Relaxed surfaces of Sc12Co6In (Im-3)

Miller indices refer to the conventional cell with roughly a = 9.0 Å. A slab's termination, or an adsorbate's site, needn't be the most stable one. Unless it was free, the lattice is the bulk crystal's, which may come from another functional.

A (110) slab (24 Co, 4 In and 48 Sc atoms, net moment 5.6 μB), relaxed in r2SCAN:
76
Lattice="7.7888 0 0 -2.5963 14.6866 0 0 0 27.619" pbc="T T F"
In 0.303 0.215 7.601
Sc 2.706 1.913 8.098
Sc 5.176 9.164 8.208
Co 4.81 2.994 8.292
Co -0.747 10.671 8.33
Sc -0.493 2.926 8.806
Sc 5.208 5.746 8.816
Sc 1.975 10.377 8.824
Sc 0.024 13.181 8.778
Sc 5.387 0.36 9.34
Sc 0.117 7.726 9.345
Sc 4.744 12.27 9.305
Sc 2.098 4.895 9.451
Co -0.656 5.096 10.031
Co 2.023 12.415 10.036
Co 3.163 0.817 10.363
Co 1.865 2.667 10.428
Co 5.781 8.162 10.42
Co 4.417 10.063 10.381
Sc 3.135 7.737 10.595
Sc 0.544 0.34 10.662
Sc 4.632 3.239 10.654
Sc -0.603 10.616 10.678
Co 0.763 6.097 11.3
Co 3.353 13.352 11.424
Sc -0.049 3.35 11.927
Sc 5.698 6.158 11.937
Sc 2.533 10.675 11.948
Sc 0.547 13.519 11.932
Sc 5.728 0.774 12.602
Sc 2.639 5.148 12.589
Sc 0.526 8.132 12.579
Sc 5.244 12.462 12.607
Co 3.205 7.767 13.039
Co 0.629 0.446 13.078
Sc 2.615 1.857 13.094
Sc 5.203 9.172 13.068
In 5.193 3.67 13.802
In 0 11.017 13.817
Sc 2.578 12.829 14.525
Co 4.564 14.241 14.541
Sc -0.011 5.514 14.551
Co 1.988 6.92 14.58
Sc -0.052 2.225 15.012
Sc 4.666 6.555 15.04
Sc 2.553 9.539 15.03
Sc -0.536 13.912 15.017
Sc 4.646 1.167 15.687
Sc 2.66 4.012 15.671
Sc -0.506 8.528 15.682
Sc 5.242 11.337 15.692
Co 1.84 1.335 16.195
Co 4.43 8.59 16.319
Sc 5.795 4.071 16.941
Sc 2.057 6.95 17.024
Sc 0.561 11.448 16.965
Sc 4.648 14.346 16.957
Co 0.775 4.623 17.238
Co -0.588 6.524 17.199
Co 3.328 12.019 17.191
Co 2.03 13.87 17.256
Co 3.17 2.272 17.583
Co 5.848 9.591 17.588
Sc 3.095 9.791 18.168
Sc 0.449 2.417 18.314
Sc 5.075 6.961 18.274
Sc -0.195 14.327 18.279
Sc 5.168 1.506 18.841
Sc 3.217 4.31 18.795
Sc -0.016 8.94 18.803
Sc 5.686 11.761 18.813
Co 5.939 4.016 19.289
Co 0.383 11.692 19.327
Sc 0.017 5.522 19.411
Sc 2.487 12.773 19.521
In 4.889 14.471 20.018

A (110) slab (12 Co, 2 In and 24 Sc atoms, net moment 2.2 μB), relaxed in r2SCAN with the first 14 atoms held:
38
Lattice="7.7888 0 0 -2.5963 7.3433 0 0 0 26.9745" pbc="T T F"
Co -0.618 5.945 11.387
Sc 0.042 3.327 11.923
Sc 2.07 6.195 11.923
Sc 2.07 0.776 12.568
Sc 5.151 5.133 12.568
Co 7.17 0.437 13.052
Sc 5.151 1.865 13.165
In 2.596 3.672 13.809
Sc 0.042 5.478 14.454
Co -1.978 6.906 14.567
Sc 0.042 2.21 15.051
Sc 3.122 6.567 15.051
Sc 3.122 1.148 15.696
Sc 5.151 4.017 15.696
In 7.594 0.138 7.582
Sc 5.208 1.825 8.089
Co 3.264 3.199 8.361
Sc 0.603 2.916 8.745
Sc 2.644 5.802 8.745
Sc 2.457 0.334 9.341
Sc 5.696 4.915 9.341
Co 0.69 5.02 9.972
Co 4.607 0.873 10.413
Co 5.905 2.709 10.413
Sc 7.242 0.387 10.624
Sc 3.155 3.277 10.707
Co 5.902 1.334 16.307
Sc 2.024 4.076 16.797
Sc -2.048 6.956 17.033
Co -0.729 4.623 17.241
Co 0.591 6.489 17.241
Co 4.528 2.306 17.633
Sc -0.499 2.481 18.3
Sc 2.687 6.986 18.3
Sc 2.557 1.649 18.796
Sc 4.49 4.383 18.796
Co 1.734 4.281 18.994
Sc -0.14 5.607 19.476

A (100) slab (18 Co, 3 In and 36 Sc atoms, net moment 7.2 μB), relaxed in r2SCAN:
57
Lattice="8.9937 0 0 0 8.9937 0 0 0 27.5516" pbc="T T F"
Sc 0 1.571 7.544
Sc 0 7.423 7.544
Sc 1.689 4.497 7.823
Sc 7.305 4.497 7.823
Co 4.497 0 8.015
Co 0 3.201 9.096
Co 0 5.793 9.096
In 4.497 4.497 9.183
Sc 2.791 1.824 9.314
Sc 6.203 1.824 9.314
Sc 2.791 7.169 9.314
Sc 6.203 7.169 9.314
Co 1.094 0 9.374
Co 7.9 0 9.374
Co 4.497 0 10.256
Sc 1.742 4.497 10.986
Sc 7.252 4.497 10.986
Sc 0 1.76 11.133
Sc 0 7.233 11.133
Sc 2.682 0 12.029
Sc 6.311 0 12.029
Sc 4.497 2.759 11.952
Sc 4.497 6.234 11.952
Co 0 4.497 12.711
In 0 0 13.776
Co 4.497 1.08 13.776
Sc 1.762 2.675 13.776
Sc 7.231 2.675 13.776
Co 3.424 4.497 13.776
Co 5.57 4.497 13.776
Sc 1.762 6.319 13.776
Sc 7.231 6.319 13.776
Co 4.497 7.914 13.776
Co 0 4.497 14.84
Sc 2.682 0 15.523
Sc 6.311 0 15.523
Sc 4.497 2.759 15.6
Sc 4.497 6.234 15.6
Sc 0 1.76 16.419
Sc 0 7.233 16.419
Sc 1.742 4.497 16.565
Sc 7.252 4.497 16.565
Co 4.497 0 17.295
Co 1.094 0 18.177
Co 7.9 0 18.177
Sc 2.791 1.824 18.238
Sc 6.203 1.824 18.238
Sc 2.791 7.169 18.238
Sc 6.203 7.169 18.238
In 4.497 4.497 18.368
Co 0 3.201 18.455
Co 0 5.793 18.455
Co 4.497 0 19.536
Sc 1.689 4.497 19.728
Sc 7.305 4.497 19.728
Sc 0 1.571 20.007
Sc 0 7.423 20.007

A (111) slab (24 Co, 4 In and 48 Sc atoms, net moment 8.3 μB), relaxed in r2SCAN:
76
Lattice="12.719 0 0 6.3595 11.015 0 0 0 23.9257" pbc="T T F"
Sc 9.655 0.351 7.735
Co 7.33 0.76 7.699
Sc 1.836 2.479 7.735
Co 3.353 4.287 7.699
Co 8.395 5.968 7.699
Sc 7.588 8.186 7.735
Sc 13.672 5.661 7.89
Sc 10.786 7.359 7.89
Sc 13.699 9.009 7.89
In 0 0 8.054
Sc 5.124 2.192 8.169
Sc 8.258 3.341 8.169
Sc 5.696 5.482 8.169
Sc 11.556 2.987 8.689
Sc 17.073 8.514 8.689
Sc 9.528 10.529 8.689
Co 10.039 4.983 8.972
Co 16.103 6.202 8.972
Co 12.015 10.844 8.972
Co 13.644 4.091 9.777
Co 9.44 8.169 9.777
Co 15.073 9.77 9.777
Sc 7.618 0.911 10.194
Sc 3.34 3.962 10.194
Sc 8.121 6.142 10.194
Sc 11.588 5.849 10.597
Sc 14.579 7.111 10.597
Sc 11.99 9.07 10.597
Sc 10.844 0.372 10.66
Sc 1.26 1.438 10.66
In 6.359 3.672 10.725
Sc 6.975 9.205 10.66
Sc 4.483 1.089 11.235
Sc 9.535 3.338 11.235
Co 12.071 3.277 11.188
Sc 5.061 6.588 11.235
Co 16.565 8.815 11.188
Co 9.522 9.938 11.188
Co 9.557 1.077 12.738
Co 2.514 2.2 12.738
Sc 14.018 4.427 12.691
Co 7.008 7.738 12.738
Sc 9.544 7.677 12.691
Sc 14.595 9.926 12.691
In 12.719 7.343 13.201
Sc 12.104 1.81 13.266
Sc 7.088 1.945 13.329
Sc 4.5 3.904 13.329
Sc 7.49 5.166 13.329
Sc 17.819 9.577 13.266
Sc 8.234 10.643 13.266
Sc 10.957 4.873 13.732
Sc 15.739 7.053 13.732
Sc 11.461 10.104 13.732
Co 4.005 1.245 14.148
Co 9.638 2.846 14.148
Co 5.435 6.924 14.148
Co 7.063 0.171 14.954
Co 2.976 4.813 14.954
Co 9.04 6.032 14.954
Sc 9.55 0.486 15.237
Sc 2.006 2.501 15.237
Sc 7.523 8.028 15.237
Sc 13.382 5.533 15.756
Sc 10.82 7.674 15.756
Sc 13.955 8.823 15.756
In 0 0 15.872
Sc 5.379 2.006 16.035
Sc 8.292 3.656 16.035
Sc 5.407 5.353 16.035
Sc 11.49 2.829 16.19
Co 10.683 5.047 16.227
Co 15.725 6.728 16.227
Sc 17.243 8.536 16.19
Co 11.748 10.255 16.227
Sc 9.424 10.664 16.19

A (211) slab (18 Co, 3 In and 36 Sc atoms, net moment 5.3 μB), relaxed in r2SCAN:
57
Lattice="7.7888 0 0 0 12.719 0 0 0 26.6641" pbc="T T F"
Sc 5.295 7.567 7.717
Sc 7.686 5.393 8.098
Co 6.912 9.207 8.498
Sc 1.848 8.204 8.555
Sc 3.008 5.187 8.825
Co 0.691 3.178 8.949
Sc 5.788 3.201 9.433
Sc 2.74 1.801 9.456
Co 5.586 5.715 9.465
In 5.337 0.115 9.677
Co 4.127 7.433 9.779
Sc 4.649 9.874 9.876
Sc 0.068 10.961 10.007
Sc 7.149 7.629 10.356
Co 1.91 9.359 10.626
Co 3.408 3.891 10.801
Sc 0.549 4.447 10.941
Sc 7.769 1.316 11.192
Sc 2.466 7.004 11.493
Sc 2.735 12.053 11.529
Co 2.093 2.443 11.883
Sc 5.226 5.141 11.897
Sc 4.682 1.946 12.217
Co 3.392 9.645 12.206
Sc 5.74 11.463 12.549
Co 0.579 11.976 12.765
Sc 0.588 9.472 12.874
Sc 5.202 8.285 13.017
In 0 6.359 13.332
Sc 2.586 4.434 13.647
Sc 7.201 3.247 13.79
Co 7.21 0.743 13.899
Sc 2.049 1.256 14.115
Sc 3.107 10.773 14.447
Co 4.397 3.074 14.458
Sc 2.563 7.578 14.767
Co 5.696 10.276 14.781
Sc 5.053 0.666 15.135
Sc 5.323 5.715 15.171
Sc 0.019 11.403 15.472
Sc 7.24 8.272 15.723
Co 4.381 8.828 15.863
Co 5.879 3.36 16.038
Sc 0.64 5.09 16.309
Sc 7.721 1.758 16.657
Sc 3.139 2.845 16.788
Co 3.662 5.286 16.885
In 2.452 12.604 16.988
Co 2.202 7.004 17.199
Sc 2.001 9.518 17.231
Sc 5.048 10.918 17.209
Co 7.098 9.541 17.715
Sc 4.781 7.532 17.839
Sc 5.941 4.515 18.109
Co 0.876 3.512 18.166
Sc 0.103 7.326 18.566
Sc 2.494 5.152 18.947

A (321) slab (30 Co, 5 In and 60 Sc atoms, net moment 1.5 μB), relaxed in r2SCAN:
95
Lattice="7.7888 0 0 -2.5963 19.4286 0 0 0 26.0182" pbc="T T F"
Sc 2.695 18.217 7.582
Co 5.771 4.291 7.711
Co -0.441 6.597 7.666
Sc 2.832 0.945 7.782
Sc 3.185 4.159 7.941
Sc 2.053 7.324 8.086
Sc -0.728 9.224 8.082
In 0.058 12.477 8.218
Sc 5.367 14.3 8.206
Sc 2.534 10.615 8.303
Co 3.57 15.895 8.284
Sc -2.056 17.69 8.288
Co 4.843 2.359 8.522
Sc 0.739 15.618 8.466
Sc 7.328 1.401 8.565
Co 4.295 9.081 8.699
Co 0.676 18.001 8.919
Sc 5.184 6.576 8.988
Sc 0.054 4.576 9.087
Sc 5.33 11.515 9.829
Sc 2.579 13.481 9.869
Co -0.723 19.38 9.862
Co -1.826 16.128 10.053
Sc 4.685 0.469 10.336
Co 5.85 8.981 10.265
Sc 3.152 16.722 10.32
Sc 2.091 2.403 10.458
Sc 5.147 3.703 10.627
In 2.597 5.546 10.641
Sc 0.005 7.447 10.646
Co 4.66 14.459 10.706
Co 7.111 2.213 10.829
Sc 0.502 10.674 10.755
Sc 3.068 8.626 10.872
Co 3.192 11.086 10.967
Sc -0.517 13.933 11.024
Sc 5.153 19.042 11.338
Sc 0.083 17.112 11.352
Sc 0.036 4.565 12.344
Sc 5.172 6.474 12.341
Co 2.027 12.384 12.276
Co 0.538 1.925 12.594
Sc 5.724 9.73 12.555
Co 0.605 9.16 12.706
Sc 4.636 12.889 12.713
Sc 2.074 14.868 12.811
Sc 5.217 16.072 12.916
In 2.596 18.041 13.009
Sc 2.572 0.582 13.102
Sc 5.715 1.785 13.207
Sc 3.152 3.764 13.305
Co -0.605 7.493 13.312
Co -0.538 14.728 13.424
Sc 2.064 6.923 13.463
Co 5.762 4.269 13.743
Sc 2.617 10.179 13.677
Sc -0.036 12.088 13.674
Sc 0.039 17.04 14.68
Sc 5.109 18.97 14.666
Sc 0.517 2.72 14.995
Co 4.596 5.567 15.051
Sc 4.721 8.027 15.147
Co 0.678 14.44 15.19
Co 3.129 2.194 15.312
Sc -0.502 5.979 15.263
Sc -0.005 9.206 15.372
In 5.192 11.108 15.377
Sc 2.642 12.95 15.392
Sc 5.698 14.25 15.56
Sc 3.103 16.184 15.683
Sc 2.04 19.359 15.698
Co 1.939 7.672 15.753
Co 1.826 0.525 15.965
Sc 5.21 3.172 16.149
Sc 2.458 5.139 16.189
Co -1.873 16.702 16.156
Sc -0.054 12.077 16.931
Sc 2.605 10.077 17.031
Co 4.517 18.08 17.099
Co 3.493 7.572 17.319
Co 2.945 14.294 17.497
Sc 0.461 15.252 17.453
Sc 7.05 1.035 17.552
Co 4.219 0.758 17.735
Sc 5.254 6.038 17.715
Sc -0.54 18.392 17.73
Sc 2.421 2.353 17.812
In -0.058 4.176 17.801
Sc 0.728 7.429 17.936
Sc 5.736 9.329 17.932
Sc 4.604 12.494 18.077
Sc 4.957 15.708 18.236
Co 2.017 12.362 18.307
Co 0.441 10.056 18.352
Sc 2.497 17.865 18.436

A (310) slab (24 Co, 4 In and 48 Sc atoms, net moment 10.4 μB), relaxed in r2SCAN:
76
Lattice="8.9937 0 0 -4.4968 14.2203 0 0 0 26.2762" pbc="T T F"
Co -0.002 4.246 7.913
Co 4.498 10.167 8.108
Sc 2.718 7.146 8.252
Sc 6.276 7.145 8.252
Sc 0 11.594 8.289
Sc -0.001 1.874 8.494
Co 4.497 5.442 8.533
Sc -2.913 13.257 8.636
Sc 2.912 13.257 8.638
In 0 8.571 8.87
Sc 2.521 3.813 9.062
Sc 6.472 3.813 9.062
Sc 4.497 0.752 9.289
Co 4.497 8.357 9.539
Sc -2.465 10.129 9.622
Sc 2.466 10.13 9.622
Sc 0 5.679 9.812
Co 4.497 11.623 9.9
Co -1.134 12.764 10.172
Co 1.132 12.764 10.173
Co 0.001 3.297 10.498
Co 4.498 13.774 10.643
Sc 4.497 6.032 10.872
Sc 1.827 1.198 11.119
Sc 7.168 1.198 11.12
Sc -1.76 7.691 11.459
Sc 1.76 7.691 11.459
Sc 0 10.592 11.524
In 4.497 2.856 11.59
Sc 4.497 9.341 12.007
Sc -2.781 12.273 12.076
Sc 2.781 12.274 12.075
Sc 1.861 4.486 12.278
Sc 7.133 4.485 12.279
Co 0.001 2.538 12.538
Sc 0 13.906 12.513
Co 0 6.099 12.716
Co 3.424 7.109 13.138
Co 5.57 7.111 13.139
Co 0 8.121 13.561
Co -0.001 11.682 13.738
Sc 0 0.314 13.763
Sc -1.861 9.735 13.998
Sc 1.86 9.735 13.998
Sc 2.781 1.947 14.2
Sc 6.212 1.947 14.201
Sc 4.497 4.879 14.269
In 4.496 11.364 14.686
Sc 0 3.628 14.752
Sc -1.76 6.529 14.817
Sc 1.76 6.53 14.817
Sc -1.827 13.022 15.157
Sc 1.826 13.022 15.156
Sc 4.497 8.188 15.404
Co 4.496 0.447 15.633
Co -0.001 10.923 15.779
Co 1.134 1.456 16.104
Co 7.862 1.456 16.104
Co 4.496 2.597 16.376
Sc 0 8.542 16.464
Sc 2.465 4.091 16.655
Sc 6.528 4.09 16.654
Co 4.496 5.863 16.737
Sc 4.496 13.469 16.988
Sc -2.521 10.407 17.214
Sc 2.522 10.407 17.214
In 0 5.649 17.406
Sc 2.913 0.963 17.64
Sc 6.082 0.963 17.638
Co 4.497 8.778 17.743
Sc 0.001 12.347 17.782
Sc 0 2.627 17.988
Sc 2.718 7.075 18.024
Sc 6.275 7.075 18.024
Co 4.496 4.053 18.168
Co 0.002 9.974 18.363

A (301) slab (24 Co, 4 In and 48 Sc atoms, net moment 5.8 μB), relaxed in r2SCAN:
76
Lattice="8.9937 0 0 4.4968 14.2203 0 0 0 26.2762" pbc="T T F"
Sc 2.647 8.183 7.909
Sc 6.345 8.335 7.87
Sc 8.961 5.944 8.034
Co 7.022 10.97 8.126
Sc 7.286 14.216 8.146
Sc 6.214 0.167 8.153
Co 9.076 1.733 8.5
Co 8.936 12.507 8.485
In 4.523 2.618 8.828
Sc 4.583 10.72 8.795
Sc 8.936 9.462 9.212
Co 9.308 3.879 9.275
Co 4.44 7.805 9.302
Sc 2.807 5.204 9.494
Sc 6.11 5.347 9.62
Co 7.854 7.146 9.904
Co 10.204 7.12 9.873
Sc 4.518 13.929 9.905
Sc 10.752 11.944 10.191
Sc 7.28 2.28 10.389
Sc 7.244 11.953 10.356
Sc 1.854 2.173 10.483
Sc 4.539 0.316 10.872
Sc 6.228 8.886 10.878
Sc 11.75 8.929 10.91
Co 4.421 6.549 11.102
Sc 8.951 4.937 11.334
Co 9.076 10.449 11.54
Sc 4.541 3.617 11.803
In 4.514 11.387 11.84
Co 9.02 1.733 12.101
Co 9.124 12.481 12.293
Sc 8.975 8.194 12.436
Sc 11.749 13.917 12.597
Sc 6.245 13.919 12.7
Sc 2.655 6.252 12.781
Sc 6.26 6.255 12.765
Co 3.425 1.457 13.099
Co 5.569 1.387 13.177
Sc 7.23 10.809 13.512
Sc 10.835 10.812 13.495
Sc 7.245 3.145 13.576
Sc 1.742 3.148 13.679
Sc 4.515 8.871 13.84
Co 4.367 4.583 13.983
Co 8.967 1.111 14.175
In 8.977 5.677 14.436
Sc 8.949 13.447 14.474
Co 4.415 6.615 14.736
Sc 4.539 12.127 14.943
Co 9.07 10.515 15.174
Sc 4.454 2.528 15.404
Sc 10.735 8.136 15.366
Sc 7.263 8.178 15.399
Sc 7.139 0.671 15.793
Sc 1.714 0.565 15.887
Sc 6.246 5.111 15.92
Sc 2.739 5.12 16.085
Sc 8.972 3.136 16.371
Co 3.286 9.944 16.403
Co 5.636 9.918 16.372
Sc 7.38 11.717 16.656
Sc 10.683 11.861 16.782
Co 9.05 9.26 16.974
Co 4.182 13.185 17.001
Sc 4.554 7.603 17.064
In 4.471 0.226 17.448
Sc 8.907 6.344 17.481
Co 8.911 1.111 17.776
Co 4.555 4.558 17.792
Sc 2.779 2.677 18.123
Sc 6.205 2.848 18.131
Co 6.469 6.094 18.15
Sc 4.529 11.12 18.242
Sc 7.146 8.729 18.406
Sc 10.843 8.882 18.367

A (411) slab (30 Co, 5 In and 60 Sc atoms, net moment 9.6 μB), relaxed in r2SCAN with the first 45 atoms held:
95
Lattice="12.719 0 0 -6.3595 13.4905 0 0 0 27.656" pbc="T T F"
Sc 4.473 1.805 11.543
Sc 1.242 2.437 11.69
Sc 5.118 5.058 11.727
Co -3.18 7.138 11.658
In 6.359 10.493 11.708
Co 9.539 0.357 11.758
Sc 1.886 5.69 11.873
Sc 3.231 11.1 11.923
Co 0.757 11.207 11.961
Sc -1.242 4.778 12.518
Co -2.422 12.776 12.516
Sc 4.473 8.129 12.735
Sc 7.004 0.048 12.785
Sc 8.246 5.362 12.801
Sc 5.715 13.442 12.751
Co 2.422 0.714 13.021
Sc 1.242 8.712 13.019
Co -0.757 2.284 13.576
Sc 9.488 2.39 13.613
Sc -1.886 7.801 13.663
In 6.359 2.998 13.828
Sc 7.601 8.432 13.809
Sc -1.242 11.054 13.846
Co 3.18 13.133 13.778
Co 3.18 6.353 13.878
Sc 3.231 3.606 14.043
Sc -4.473 11.686 13.993
Co 0.757 3.712 14.08
Co -2.422 5.282 14.635
Sc 5.118 10.774 14.637
Sc 4.473 0.634 14.855
Sc 5.715 5.947 14.871
Sc 0.645 6.044 14.905
Sc 1.886 11.358 14.921
Sc 1.242 1.217 15.138
Co 8.782 6.71 15.14
Co 5.602 8.28 15.695
Sc 3.128 8.386 15.733
Sc 10.832 0.306 15.783
Sc 7.601 0.938 15.929
Co 3.18 5.639 15.898
In 0 8.994 15.948
Sc -1.242 3.559 15.966
Co -3.18 12.349 15.998
Sc 8.246 4.191 16.113
Sc 7.799 3.955 7.823
Sc 5.435 6.161 8.361
Sc 5.819 1.517 8.68
Co 8.784 2.158 8.831
Sc 1.995 6.776 8.913
Sc 3.234 3.788 9.437
Co 3.488 0.904 9.548
Co 5.749 3.842 9.539
Co 8.941 7.14 9.469
In 0.132 4.44 9.618
Sc 4.247 9.13 9.666
Sc 1.002 10.04 9.659
Co 7.372 5.424 9.76
Sc 1.986 13.195 9.822
Sc 9.894 4.857 9.916
Co 4.111 6.702 10.209
Sc -1.23 12.337 10.428
Sc 10.887 1.999 10.57
Sc -0.748 7.407 10.651
Sc 6.894 7.653 10.849
Co 2.168 8.318 10.777
Sc -4.496 12.884 10.833
Sc 7.687 2.67 10.883
Sc -3.255 9.737 11.408
Co -0.781 9.706 11.618
Co 7.14 9.78 16.038
Sc -3.104 9.749 16.248
Sc 5.032 3.326 16.773
Sc -1.864 6.602 16.823
Sc -0.534 11.833 16.807
Co 4.192 11.169 16.879
Sc -5.612 12.079 17.005
Sc 1.832 3.997 17.086
Sc 7.589 7.149 17.228
Co 2.248 12.785 17.447
Sc 2.825 1.139 17.74
Sc 4.373 6.292 17.834
Co 5.347 0.572 17.896
In -0.132 1.556 18.038
Sc 5.358 9.446 17.997
Sc 2.113 10.356 17.99
Co 6.97 2.154 18.117
Co 9.231 5.092 18.108
Sc 9.485 2.208 18.219
Co -2.582 12.346 18.187
Sc 4.364 12.71 18.743
Co 3.935 3.838 18.825
Sc 6.9 4.479 18.976
Sc 0.925 13.326 19.295
Sc 4.92 2.041 19.833
